Relaxed point defects in Cd2Te2O7 (P-1)

Each is one defect in a periodic cell, named by the atoms that it adds and removes. Nearby atoms may have rearranged, and its site needn't be the most stable one. Unless it was free, the lattice is the bulk crystal's, which may come from another functional.

One Te vacancy (Cd16O56Te15, charge +1, atomic moments summing to 0.9 μB), loosely relaxed in r2SCAN:
87
Lattice="-5.5952 8.1458 -0.0022 -1.9343 -0.0917 -9.8323 -9.2963 -8.1498 0.0061" pbc="T T T"
Cd -9.383 -0.203 -9.764
Cd -7.506 8 -9.83
O -7.472 0.957 -9.187
O -3.791 1.096 -9.206
O -14.912 1.114 -9.124
O -11.262 1.097 -9.148
O -12.793 -4.445 -8.791
O -7.866 3.551 -8.753
Cd -5.663 5.038 -8.753
Cd -11.167 -2.882 -8.728
O -11.048 3.657 -8.743
Cd -9.407 5.184 -8.721
O -9.579 -4.478 -8.565
Cd -7.487 -3.288 -8.334
O -7.556 6.53 -8.241
O -9.262 -1.573 -8.103
O -13.046 -1.549 -8.072
O -5.649 -1.545 -8.142
O -5.64 2.566 -7.944
Te -3.76 2.166 -7.661
Te -11.207 2.126 -7.565
Te -7.489 2.066 -7.638
O -13.092 2.555 -7.642
Te -9.389 -6.06 -7.505
O -11.235 -6.596 -7.347
O -9.359 1.573 -7.311
O -14.501 0.384 -6.555
O -7.036 0.392 -6.595
O -4.236 0.483 -6.584
O -11.638 0.455 -6.527
O -5.935 5.566 -6.476
Te -5.59 -0.869 -6.412
O -9.103 5.619 -6.353
O -7.686 -2.457 -6.264
O -10.924 -2.388 -6.293
Te -13.041 -0.879 -6.339
Te -7.495 6.649 -6.343
Te -9.303 -1.385 -6.209
O -3.726 3.13 -6.062
O -7.422 2.949 -6
O -11.155 3.145 -5.983
O -9.447 -5.232 -5.823
Cd -7.539 -4.206 -4.963
Cd -9.188 3.779 -5.007
Cd -5.593 3.931 -4.973
Cd -11.254 -4.024 -4.844
O -9.2 -2.74 -4.071
O -7.447 5.197 -4.099
O -13.163 -3.144 -3.866
O -5.35 -3.254 -3.767
Te -3.893 1.055 -3.463
O -5.605 2.177 -3.51
Te -9.342 -6.765 -3.429
O -7.802 -5.667 -3.396
Te -11.021 1.145 -3.387
O -9.459 2.306 -3.351
O -10.828 -5.581 -3.344
Te -7.08 0.563 -3.294
O -2.584 -0.592 -3.182
O -5.296 -0.264 -3.156
O -12.611 -0.507 -3.139
O -9.791 -0.297 -3.111
O -4.822 -2.825 -2.664
O -7.487 -1.23 -2.479
Te -7.421 5.988 -2.388
Te -12.966 -2.165 -2.265
Te -9.254 -2.042 -2.308
O -5.633 6.525 -2.342
O -11.096 -2.695 -2.154
O -3.713 1.561 -1.672
O -7.274 1.34 -1.594
O -11.235 1.694 -1.571
O -9.354 -6.693 -1.548
O -7.491 4.294 -1.547
O -8.796 -3.6 -1.367
O -5.803 -3.074 -1.433
O -3.943 4.392 -1.175
Cd -11.153 -5.034 -1.139
Cd -9.132 2.739 -1.106
Cd -5.614 2.92 -1.128
Cd -7.531 -5.33 -0.986
O -2.112 -1.403 -0.67
O -12.94 -1.281 -0.572
O -9.391 -1.202 -0.598
O -5.518 -2.16 -0.492
Cd -11.193 0.009 0
Cd -3.683 0.025 -0.044

One Te vacancy (Cd16O56Te15, charge -1, atomic moments summing to 0.9 μB), loosely relaxed in r2SCAN:
87
Lattice="-5.5952 8.1458 -0.0022 -1.9343 -0.0917 -9.8323 -9.2963 -8.1498 0.0061" pbc="T T T"
Cd -5.725 -0.015 -9.756
O -9.219 -6.553 -9.261
O -11.35 1.214 -9.262
O -3.886 1.117 -9.194
O -7.545 1.306 -9.231
Cd -11.218 -2.925 -8.785
Cd -7.363 -2.943 -8.79
O -12.649 -4.578 -8.672
O -11.059 3.72 -8.71
Cd -9.372 5.294 -8.679
Cd -5.773 4.957 -8.592
O -9.344 -1.625 -8.306
O -7.815 3.786 -8.294
O -7.402 6.785 -8.286
O -13.139 -1.666 -8.214
O -9.012 -5.857 -8.121
O -7.791 -5.218 -8.139
O -5.657 -1.55 -8.139
O -5.635 2.634 -7.718
Te -11.259 2.145 -7.618
Te -7.541 2.089 -7.483
Te -3.763 2.072 -7.547
O -9.468 1.553 -7.357
O -11.312 -6.889 -7.288
O -14.703 0.176 -6.744
O -7.147 0.379 -6.747
O -12.038 0.584 -6.736
Te -7.218 7.537 -6.589
O -10.795 -2.73 -6.457
O -7.835 -2.717 -6.492
O -4.335 0.452 -6.506
Te -9.308 -1.558 -6.407
Te -13.293 -1.097 -6.439
O -5.686 5.863 -6.396
O -3.886 -2.195 -6.326
Te -5.48 -1.082 -6.32
O -11.27 3.135 -6.04
O -3.676 3.073 -5.962
O -7.58 2.853 -5.74
O -9.386 -5.434 -5.011
Cd -5.618 4.056 -4.997
Cd -7.476 -4.231 -4.884
Cd -9.333 4.231 -4.915
Cd -11.233 -4.143 -4.754
O -9.236 -3.002 -3.9
O -7.367 5.131 -3.942
O -5.726 -3.231 -3.816
Te -9.383 -6.785 -3.699
O -13.119 -3.288 -3.72
Te -7.541 1.434 -3.588
O -12.998 1.959 -3.595
Te -11.257 0.765 -3.521
O -5.92 2.427 -3.501
Te -3.648 0.848 -3.412
O -9.065 2.568 -3.444
O -11.245 -5.998 -3.327
O -12.523 -0.691 -3.347
O -5.085 -0.599 -3.259
O -9.742 -0.506 -3.151
O -2.287 -0.498 -3.169
O -7.413 -1.592 -2.396
O -5.571 6.493 -2.351
Te -5.574 -2.198 -2.254
Te -7.45 5.916 -2.262
Te -13.009 -2.241 -2.172
Te -9.268 -2.155 -2.235
O -3.719 -2.736 -2.117
O -11.136 -2.739 -1.976
O -9.269 -6.45 -1.752
O -11.151 1.437 -1.77
O -7.53 1.477 -1.683
O -3.824 1.479 -1.664
Cd -7.345 -5.248 -1.476
O -8.908 -3.7 -1.162
Cd -5.624 2.852 -1.162
Cd -9.271 3.054 -1.164
O -7.184 4.395 -1.17
Cd -11.137 -5.139 -1.074
O -5.806 -3.742 -1.084
O -3.964 4.43 -0.956
O -12.959 -1.055 -0.691
O -9.343 -1.199 -0.596
O -5.487 -1.204 -0.638
O -1.972 -1.225 -0.645
Cd -0.101 0.042 -0.265
Cd -7.423 0.036 -0.054
Cd -11.133 0.015 -0.015

One Te vacancy (Cd16O56Te15, charge -3, atomic moments summing to 0.8 μB), loosely relaxed in r2SCAN:
87
Lattice="-5.5952 8.1458 -0.0022 -1.9343 -0.0917 -9.8323 -9.2963 -8.1498 0.0061" pbc="T T T"
Cd -13.155 -0.094 -9.788
Cd -5.672 -0.065 -9.653
O -14.854 1.31 -9.283
O -7.497 1.231 -9.237
O -3.888 1.204 -9.237
O -11.35 1.067 -9.149
O -10.908 3.581 -8.809
O -12.98 -4.462 -8.654
Cd -7.589 -3.149 -8.674
Cd -9.377 5.232 -8.654
Cd -11.274 -2.928 -8.636
Cd -5.71 4.952 -8.629
O -9.618 -4.336 -8.37
O -5.756 -1.863 -8.382
O -7.781 3.694 -8.302
O -7.516 6.652 -8.291
O -9.321 -1.43 -8.236
O -13.085 -1.586 -8.125
O -13.076 2.712 -7.704
O -11.169 -6.501 -7.553
Te -11.241 2.15 -7.602
Te -9.333 -6.017 -7.538
Te -7.553 2.02 -7.489
Te -3.773 2.068 -7.504
O -5.692 2.454 -7.51
O -9.434 1.504 -7.373
O -7.328 0.19 -6.817
O -14.471 0.426 -6.79
O -3.961 0.478 -6.568
Te -8.896 -1.016 -6.461
O -11.702 0.54 -6.495
O -5.998 5.624 -6.452
O -7.779 -2.49 -6.423
Te -12.884 -0.999 -6.355
Te -7.514 6.834 -6.412
O -11.245 -2.122 -6.297
O -8.968 5.673 -6.342
O -11.101 3.156 -6.027
O -3.633 3.204 -5.985
O -9.417 -5.308 -5.757
O -7.607 2.647 -5.671
Cd -7.432 -4.118 -5.006
Cd -5.581 3.99 -5.031
Cd -11.18 -3.93 -4.931
Cd -9.367 4.151 -4.862
O -9.245 -3.045 -3.925
O -7.353 5.072 -3.914
O -5.702 -3.286 -3.776
O -13.146 -3.187 -3.8
Te -9.388 -6.727 -3.607
Te -7.518 1.366 -3.644
O -7.721 -5.79 -3.527
Te -3.801 0.703 -3.503
O -5.87 2.326 -3.547
O -10.9 -5.601 -3.405
Te -11.172 0.749 -3.441
O -9.09 2.445 -3.428
O -5.171 -0.626 -3.315
O -2.332 -0.539 -3.28
O -12.566 -0.558 -3.208
O -9.74 -0.509 -3.199
O -7.449 -1.699 -2.376
O -5.583 6.513 -2.394
Te -7.435 5.91 -2.253
Te -13.054 -2.277 -2.182
Te -9.308 -2.266 -2.24
Te -5.591 -2.281 -2.216
O -3.715 -2.756 -2.124
O -11.181 -2.724 -2.079
O -3.771 1.366 -1.753
O -9.337 -6.713 -1.703
O -7.484 1.449 -1.721
O -11.147 1.459 -1.723
Cd -7.447 -5.326 -1.18
O -9.053 -3.812 -1.188
Cd -5.598 2.77 -1.161
O -7.138 4.375 -1.19
Cd -11.142 -5.165 -1.069
O -5.81 -3.803 -1.054
Cd -9.242 3.021 -1.146
O -3.977 4.317 -1.068
O -5.499 -1.198 -0.692
O -1.96 -1.211 -0.675
O -12.971 -1.262 -0.604
O -9.4 -1.261 -0.639
Cd -7.469 -0.006 -0.118
Cd -9.314 -8.069 -0.012

One Te vacancy (Cd16O56Te15, charge -5, atomic moments summing to 0.9 μB), loosely relaxed in r2SCAN:
87
Lattice="-5.5952 8.1458 -0.0022 -1.9343 -0.0917 -9.8323 -9.2963 -8.1498 0.0061" pbc="T T T"
Cd -5.755 -0.115 -9.749
Cd -13.184 0.031 -9.698
O -15.069 1.072 -9.532
O -3.93 1.093 -9.187
O -11.347 1.169 -9.16
O -7.511 1.247 -9.237
O -9.58 -4.324 -8.962
O -12.834 -4.537 -8.723
Cd -7.62 -3.395 -8.664
Cd -11.189 -2.971 -8.705
O -10.955 3.718 -8.727
Cd -5.655 4.955 -8.68
Cd -9.351 5.289 -8.629
O -7.748 3.764 -8.407
O -7.412 6.747 -8.302
O -9.458 -1.473 -8.152
O -12.997 -1.635 -8.113
O -5.641 -1.582 -8.097
O -5.651 2.599 -7.666
Te -3.758 2.058 -7.559
Te -7.552 2.08 -7.51
Te -11.303 2.211 -7.546
O -9.431 1.572 -7.444
O -13.074 2.704 -7.441
O -11.32 -6.822 -7.258
O -14.604 0.184 -6.724
O -7.132 0.395 -6.714
Te -7.068 7.433 -6.601
O -7.811 -2.618 -6.507
O -11.794 0.425 -6.524
O -4.354 0.48 -6.464
O -5.794 5.832 -6.482
Te -13.101 -1.016 -6.362
O -10.877 -2.533 -6.267
O -3.836 -2.157 -6.295
Te -9.284 -1.46 -6.256
Te -5.482 -1.068 -6.308
O -3.696 3.142 -6.013
O -10.949 3.078 -5.893
O -7.603 2.884 -5.782
Cd -7.385 -4.309 -5.092
Cd -5.671 4.008 -5.119
O -9.404 -5.246 -4.873
Cd -9.297 4.275 -4.857
Cd -11.303 -4.082 -4.753
O -9.014 -2.672 -4.17
O -13.306 -3.173 -3.866
O -5.742 -3.144 -3.864
O -7.277 5.165 -3.935
Te -9.391 -6.722 -3.713
O -11.36 -6.023 -3.473
Te -7.527 1.406 -3.529
O -13.031 2.015 -3.52
O -5.928 2.424 -3.493
Te -3.659 0.807 -3.428
Te -11.295 0.858 -3.45
O -8.967 2.612 -3.366
O -12.593 -0.584 -3.216
O -2.265 -0.509 -3.185
O -5.118 -0.601 -3.149
O -9.737 -0.413 -3.135
O -11.156 -2.799 -2.538
Te -9.281 -2.154 -2.379
O -3.678 -2.728 -2.197
Te -12.993 -2.301 -2.244
Te -5.574 -2.259 -2.215
O -7.418 -1.601 -2.22
Te -7.422 5.916 -2.243
O -5.541 6.52 -2.202
O -9.453 -6.512 -1.82
O -9.074 -3.863 -1.667
O -3.804 1.4 -1.666
O -11.088 1.486 -1.719
O -7.487 1.407 -1.627
O -5.709 -3.881 -1.223
O -3.86 4.243 -1.168
O -7.146 4.377 -1.189
Cd -7.464 -5.309 -1.081
Cd -11.142 -5.16 -1.137
Cd -5.606 2.803 -1.125
Cd -9.276 3.012 -1.084
O -9.531 -1.379 -0.656
O -12.75 -1.438 -0.604
O -1.97 -1.235 -0.63
O -5.486 -1.371 -0.54
Cd -9.341 -8.065 -0.201
Cd -7.495 -0.06 -0.01

One O vacancy (Cd16O55Te16, charge +2), loosely relaxed in r2SCAN:
87
Lattice="-5.5952 8.1458 -0.0022 -1.9343 -0.0917 -9.8323 -9.2963 -8.1498 0.0061" pbc="T T T"
Cd -13.084 -0.071 -9.826
O -11.292 1.179 -9.214
O -3.825 1.208 -9.225
O -7.458 1.145 -9.134
O -14.903 1.159 -9.134
Cd -9.368 5.241 -8.757
O -12.895 -4.405 -8.686
Cd -7.514 -3.095 -8.709
Cd -11.236 -2.911 -8.705
O -11.014 3.726 -8.688
Cd -5.7 5.027 -8.714
O -9.638 -4.444 -8.458
O -7.79 3.694 -8.474
O -9.391 -1.511 -8.265
O -7.531 6.631 -8.257
O -5.626 -1.552 -8.156
O -13.09 -1.558 -8.128
O -13.1 2.597 -7.686
Te -11.226 2.163 -7.592
Te -3.776 2.18 -7.587
O -5.656 2.596 -7.644
Te -9.366 -6.028 -7.471
Te -7.526 2.106 -7.495
O -11.227 -6.581 -7.33
O -9.396 1.552 -7.343
O -14.528 0.36 -6.599
O -11.677 0.436 -6.586
O -7.071 0.356 -6.6
O -4.223 0.44 -6.602
O -7.786 -2.476 -6.487
O -5.959 5.611 -6.478
Te -9.324 -1.346 -6.397
Te -13.062 -0.897 -6.395
Te -5.608 -0.901 -6.417
Te -7.484 6.749 -6.38
O -10.921 -2.39 -6.31
O -9.096 5.726 -6.345
O -11.167 3.064 -5.936
O -3.674 3.08 -5.948
O -9.354 -5.302 -5.72
O -7.577 2.812 -5.737
Cd -7.452 -4.132 -5.069
Cd -5.602 3.986 -5.014
Cd -9.373 4.097 -4.851
Cd -11.184 -4.058 -4.843
O -9.16 -3.03 -3.983
O -7.353 5.249 -4.038
O -13.154 -3.216 -3.845
O -5.742 -3.243 -3.82
O -5.815 2.213 -3.564
Te -9.895 -7.217 -3.453
Te -4.047 1.005 -3.496
Te -7.558 1.264 -3.533
O -11.138 -5.815 -3.385
Te -11.127 0.734 -3.442
O -9.102 2.384 -3.405
O -12.528 -0.584 -3.334
O -5.138 -0.57 -3.317
O -9.67 -0.463 -3.183
O -2.154 -0.275 -3.146
O -5.557 6.586 -2.478
O -3.686 -2.666 -2.262
Te -13.005 -2.256 -2.25
Te -9.26 -2.287 -2.266
O -7.418 -1.658 -2.336
Te -7.401 5.926 -2.295
O -11.136 -2.771 -2.22
Te -5.571 -2.271 -2.228
O -9.274 -6.733 -1.765
O -11.282 1.487 -1.751
O -7.45 1.457 -1.663
O -3.882 1.503 -1.721
O -9.022 -3.886 -1.297
O -7.17 4.347 -1.32
Cd -11.154 -5.061 -1.089
O -5.719 -3.818 -1.082
Cd -9.258 3.031 -1.099
O -3.949 4.365 -1.102
Cd -5.616 2.842 -0.955
Cd -7.402 -5.286 -0.887
O -9.405 -1.314 -0.655
O -12.914 -1.222 -0.683
O -5.446 -1.245 -0.659
O -1.908 -1.24 -0.681
Cd -7.433 -0.012 -0.063
Cd -9.257 -8.104 -0.001
Cd -3.694 0.038 -0.007

One O vacancy (Cd16O55Te16, charge -2), loosely relaxed in r2SCAN:
87
Lattice="-5.5952 8.1458 -0.0022 -1.9343 -0.0917 -9.8323 -9.2963 -8.1498 0.0061" pbc="T T T"
Cd -13.031 -0.092 -9.756
Cd -9.459 -0.042 -9.775
Cd -5.666 -0.031 -9.807
O -11.29 1.274 -9.341
O -14.914 1.134 -9.247
O -3.798 1.145 -9.18
O -7.505 1.163 -9.162
O -12.864 -4.443 -8.779
Cd -11.164 -2.974 -8.779
Cd -7.545 -2.975 -8.776
Cd -5.698 5.032 -8.752
Cd -9.421 5.263 -8.757
O -9.433 -4.434 -8.659
O -11.213 3.835 -8.733
O -7.849 3.714 -8.535
O -7.531 6.725 -8.32
O -9.377 -1.513 -8.183
O -13.085 -1.713 -8.149
O -5.621 -1.484 -8.107
O -5.691 2.591 -7.758
Te -9.309 -6.041 -7.624
Te -3.801 2.208 -7.621
Te -11.369 2.258 -7.585
Te -7.6 2.133 -7.54
O -9.493 1.622 -7.436
O -11.192 -6.394 -7.319
O -14.553 0.019 -6.55
O -7.086 0.383 -6.622
O -4.22 0.513 -6.565
O -7.777 -2.634 -6.465
O -6.139 5.457 -6.545
O -10.771 -2.798 -6.396
Te -5.593 -0.84 -6.368
O -11.687 0.02 -6.374
O -9.128 5.854 -6.38
Te -7.449 6.815 -6.444
Te -9.35 -1.553 -6.286
Te -13.106 -1.191 -6.328
O -3.741 3.175 -6.023
O -11.08 3.295 -5.963
O -7.624 2.851 -5.814
O -9.353 -5.418 -5.07
Cd -5.66 3.963 -4.999
Cd -9.351 4.174 -4.856
Cd -7.371 -4.179 -4.843
Cd -11.255 -4.12 -4.707
O -9.177 -2.895 -4.031
O -7.364 5.216 -4.004
O -5.685 -3.06 -3.875
O -13.213 -3.272 -3.799
Te -9.354 -6.783 -3.701
Te -11.292 0.799 -3.485
Te -7.511 1.347 -3.488
O -13.039 2.037 -3.538
O -5.91 2.373 -3.5
O -11.221 -5.961 -3.394
Te -3.664 0.874 -3.416
O -8.977 2.545 -3.354
O -12.574 -0.655 -3.346
O -5.115 -0.502 -3.181
O -2.302 -0.473 -3.2
O -9.763 -0.472 -3.13
O -7.427 -1.571 -2.371
Te -9.278 -2.172 -2.299
Te -7.455 5.943 -2.285
O -5.576 6.51 -2.34
O -11.155 -2.787 -2.23
O -3.716 -2.686 -2.155
Te -13.023 -2.278 -2.231
Te -5.584 -2.178 -2.234
O -9.316 -6.523 -1.754
O -11.2 1.414 -1.723
O -3.776 1.503 -1.661
O -7.409 1.417 -1.618
O -8.992 -3.791 -1.377
O -7.197 4.386 -1.254
Cd -7.406 -5.34 -1.162
Cd -11.1 -5.123 -1.161
O -5.802 -3.774 -1.188
Cd -5.624 2.83 -1.08
Cd -9.309 3.037 -1.13
O -3.95 4.347 -1.079
O -12.878 -1.23 -0.679
O -1.959 -1.212 -0.665
O -9.392 -1.313 -0.612
O -5.494 -1.238 -0.59
Cd -14.872 0.017 -0.224

One O vacancy (Cd16O55Te16, charge -4), loosely relaxed in r2SCAN:
87
Lattice="-5.5952 8.1458 -0.0022 -1.9343 -0.0917 -9.8323 -9.2963 -8.1498 0.0061" pbc="T T T"
Cd -9.382 -0.066 -9.786
O -11.237 1.22 -9.546
O -3.956 1.085 -9.254
O -7.364 1.246 -9.256
O -14.666 1.259 -9.116
O -11.266 3.775 -8.85
O -12.771 -4.502 -8.844
Cd -11.236 -2.865 -8.737
Cd -5.705 5.047 -8.715
Cd -9.478 5.151 -8.694
Cd -7.64 -3.059 -8.569
O -9.685 -4.427 -8.509
O -7.768 3.784 -8.5
O -7.705 6.687 -8.253
O -9.564 -1.406 -8.074
O -5.615 -1.604 -8.021
O -12.96 -1.531 -8.006
Te -3.742 2.135 -7.703
O -5.608 2.683 -7.735
O -11.209 -6.693 -7.637
Te -11.265 2.216 -7.627
Te -7.485 2.161 -7.58
Te -9.374 -6.003 -7.468
O -9.283 1.601 -7.513
O -7.646 -5.238 -7.249
O -6.992 0.405 -6.711
O -14.437 0.364 -6.584
O -4.186 0.464 -6.614
O -6.098 5.584 -6.517
O -7.853 -2.39 -6.418
Te -7.503 6.856 -6.407
Te -5.587 -0.859 -6.326
O -10.971 -2.536 -6.234
Te -9.467 -1.367 -6.184
Te -13.077 -1.025 -6.208
O -9.123 5.889 -6.221
O -3.604 3.077 -6.108
O -10.934 3.423 -6.137
O -11.631 0.11 -6.003
O -7.51 2.865 -5.831
O -9.726 -5.438 -5.719
Cd -7.354 -4.108 -5.117
Cd -5.577 3.925 -5.068
Cd -9.3 4.124 -4.82
Cd -11.266 -4.108 -4.703
O -5.673 -2.923 -4.164
O -9.243 -2.855 -4.106
O -7.312 5.082 -3.968
O -3.918 4.581 -3.781
Te -9.303 -6.815 -3.569
Te -11.27 1.011 -3.556
Te -7.395 1.207 -3.57
O -5.762 2.193 -3.628
O -7.966 -5.492 -3.523
O -11.003 -5.886 -3.359
O -12.861 0.083 -3.399
Te -3.718 0.702 -3.428
O -8.855 2.421 -3.416
O -2.315 -0.59 -3.204
O -10.111 -0.487 -3.167
O -5.134 -0.554 -3.021
O -7.534 -1.324 -2.681
Te -5.77 -2.373 -2.318
Te -9.24 -2.196 -2.332
Te -7.493 5.806 -2.251
O -3.766 -2.899 -2.192
Te -12.945 -2.362 -2.21
O -5.656 6.391 -2.193
O -10.882 -3.148 -2.026
O -11.246 1.739 -1.792
O -7.241 1.324 -1.708
O -3.706 1.387 -1.702
O -9.299 -6.719 -1.637
O -8.32 -3.501 -1.353
Cd -5.532 2.793 -1.189
Cd -9.1 2.913 -1.191
O -7.186 4.245 -1.225
Cd -11.234 -5.279 -1.132
Cd -7.518 -5.427 -1.032
O -3.891 4.261 -1.048
O -9.407 -1.284 -0.677
O -2.105 -1.367 -0.62
O -5.663 -1.467 -0.438
O -12.891 -1.336 -0.37
Cd -5.593 7.958 -0.207
Cd -3.871 -0.142 -0.005
Cd -11.106 0.018 -0.041

One O vacancy (Cd16O55Te16, charge -1, atomic moments summing to 0.8 μB), loosely relaxed in r2SCAN:
87
Lattice="-5.5952 8.1458 -0.0022 -1.9343 -0.0917 -9.8323 -9.2963 -8.1498 0.0061" pbc="T T T"
Cd -13.091 -0.135 -9.807
Cd -9.414 -0.088 -9.808
Cd -5.646 -0.041 -9.808
O -14.918 1.152 -9.254
O -11.363 1.208 -9.253
O -3.774 1.145 -9.17
O -7.485 1.157 -9.166
O -12.843 -4.434 -8.772
Cd -11.158 -2.954 -8.762
Cd -7.535 -2.985 -8.771
Cd -5.705 5.017 -8.755
Cd -9.404 5.252 -8.777
O -11.188 3.776 -8.699
O -9.443 -4.409 -8.62
O -7.83 3.703 -8.534
O -7.527 6.697 -8.308
O -9.349 -1.499 -8.17
O -13.086 -1.691 -8.146
O -5.606 -1.505 -8.11
O -5.66 2.595 -7.758
Te -9.284 -6.034 -7.619
Te -11.276 2.176 -7.575
Te -3.764 2.212 -7.618
Te -7.544 2.127 -7.544
O -9.452 1.586 -7.438
O -11.153 -6.385 -7.298
O -14.619 0.044 -6.605
O -7.049 0.386 -6.622
O -4.184 0.5 -6.571
O -7.775 -2.662 -6.453
O -11.769 0.271 -6.511
O -6.066 5.484 -6.527
O -10.821 -2.679 -6.372
Te -13.12 -1.082 -6.37
Te -5.556 -0.843 -6.374
O -9.12 5.802 -6.384
Te -7.443 6.787 -6.433
Te -9.308 -1.543 -6.274
O -3.728 3.161 -6.013
O -11.154 3.146 -5.931
O -7.621 2.851 -5.824
O -9.36 -5.437 -5.107
Cd -5.653 3.95 -4.984
Cd -9.356 4.162 -4.854
Cd -7.419 -4.174 -4.8
Cd -11.251 -4.112 -4.736
O -9.206 -2.869 -4.044
O -7.37 5.198 -4.009
O -5.685 -3.09 -3.886
O -13.197 -3.245 -3.832
Te -9.369 -6.787 -3.697
Te -11.297 0.82 -3.463
Te -7.541 1.343 -3.462
O -13.057 2.053 -3.517
O -5.945 2.374 -3.463
O -11.216 -5.95 -3.407
Te -3.663 0.866 -3.415
O -9.017 2.535 -3.374
O -12.574 -0.633 -3.322
O -5.117 -0.515 -3.194
O -2.302 -0.48 -3.213
O -9.762 -0.45 -3.116
O -7.425 -1.577 -2.387
O -5.58 6.497 -2.365
Te -9.288 -2.158 -2.299
Te -7.453 5.937 -2.294
O -11.158 -2.762 -2.206
O -3.717 -2.695 -2.169
Te -13.031 -2.282 -2.243
Te -5.58 -2.187 -2.246
O -9.334 -6.533 -1.753
O -11.188 1.441 -1.703
O -3.773 1.493 -1.661
O -7.498 1.449 -1.58
O -8.997 -3.781 -1.394
Cd -7.427 -5.331 -1.151
Cd -11.1 -5.117 -1.164
O -5.799 -3.778 -1.183
O -7.21 4.383 -1.248
Cd -5.629 2.827 -1.083
Cd -9.334 3.057 -1.133
O -3.948 4.333 -1.102
O -12.918 -1.252 -0.672
O -1.953 -1.216 -0.674
O -9.378 -1.296 -0.604
O -5.486 -1.244 -0.599
Cd -14.874 0.016 -0.209

One interstitial Cd atom (Cd17O56Te16, charge +2), loosely relaxed in r2SCAN:
89
Lattice="-5.5952 8.1458 -0.0022 -1.9343 -0.0917 -9.8323 -9.2963 -8.1498 0.0061" pbc="T T T"
Cd -13.121 -0.127 -9.82
Cd -7.535 8.042 -9.828
Cd -9.391 -0.106 -9.721
O -11.423 1.239 -9.299
O -7.353 1.165 -9.225
O -3.89 1.181 -9.176
O -14.868 1.147 -9.112
Cd -11.224 -2.908 -8.775
O -12.857 -4.422 -8.713
Cd -7.553 -3.091 -8.744
O -11.076 3.788 -8.73
Cd -5.669 5.052 -8.697
Cd -9.377 5.263 -8.701
O -7.763 3.732 -8.639
O -9.652 -4.463 -8.515
O -9.366 -1.591 -8.155
O -7.498 6.629 -8.215
O -13.074 -1.581 -8.107
O -5.654 -1.531 -8.108
O -9.403 1.531 -7.659
Te -11.292 2.206 -7.708
Te -7.478 2.167 -7.653
Te -3.769 2.188 -7.588
O -5.651 2.699 -7.579
Te -9.401 -6.03 -7.491
O -13.117 2.672 -7.529
O -11.245 -6.625 -7.379
O -11.631 0.441 -6.652
O -14.491 0.368 -6.578
O -7.117 0.422 -6.628
O -4.259 0.49 -6.56
O -7.746 -2.652 -6.448
Te -13.05 -0.893 -6.388
Te -5.634 -0.835 -6.393
O -5.926 5.625 -6.437
O -10.984 -2.495 -6.305
Te -9.313 -1.617 -6.253
O -9.092 5.794 -6.322
Te -7.446 6.78 -6.339
O -10.96 2.949 -5.989
O -3.673 3.092 -5.959
O -7.786 2.842 -5.922
O -9.471 -5.311 -5.757
Cd -9.465 1.265 -5.411
Cd -7.45 -4.278 -4.974
Cd -5.637 3.935 -5.013
Cd -11.27 -4.089 -4.781
Cd -9.337 4.315 -4.698
O -9.212 -2.842 -4.134
O -7.331 5.243 -4.043
O -5.766 -3.175 -3.876
O -13.224 -3.217 -3.826
Te -9.397 -6.922 -3.461
O -7.67 -5.99 -3.537
O -5.827 2.286 -3.49
O -8.895 2.383 -3.458
Te -11.449 0.816 -3.354
Te -3.726 0.807 -3.436
O -10.876 -5.733 -3.349
Te -7.358 1.2 -3.314
O -12.736 -0.563 -3.244
O -5.161 -0.504 -3.232
O -2.28 -0.451 -3.152
O -9.863 -0.418 -3.214
O -7.451 -1.573 -2.446
O -11.174 -2.701 -2.293
O -3.746 -2.71 -2.301
Te -9.319 -2.163 -2.35
Te -7.448 5.916 -2.287
O -5.598 6.475 -2.305
Te -13.059 -2.316 -2.206
Te -5.628 -2.25 -2.243
O -11.285 1.499 -1.653
O -3.72 1.492 -1.717
O -9.277 -6.722 -1.593
O -9.035 -3.791 -1.451
O -7.41 1.454 -1.479
O -7.253 4.293 -1.366
Cd -9.298 3.076 -1.171
Cd -11.104 -5.12 -1.094
O -5.797 -3.819 -1.144
Cd -5.561 2.874 -1.074
O -3.872 4.303 -1.077
Cd -7.49 -5.294 -0.96
O -9.395 -1.266 -0.672
O -12.92 -1.287 -0.634
O -5.513 -1.275 -0.633
O -1.975 -1.313 -0.631
Cd -3.697 -0.019 -0.038
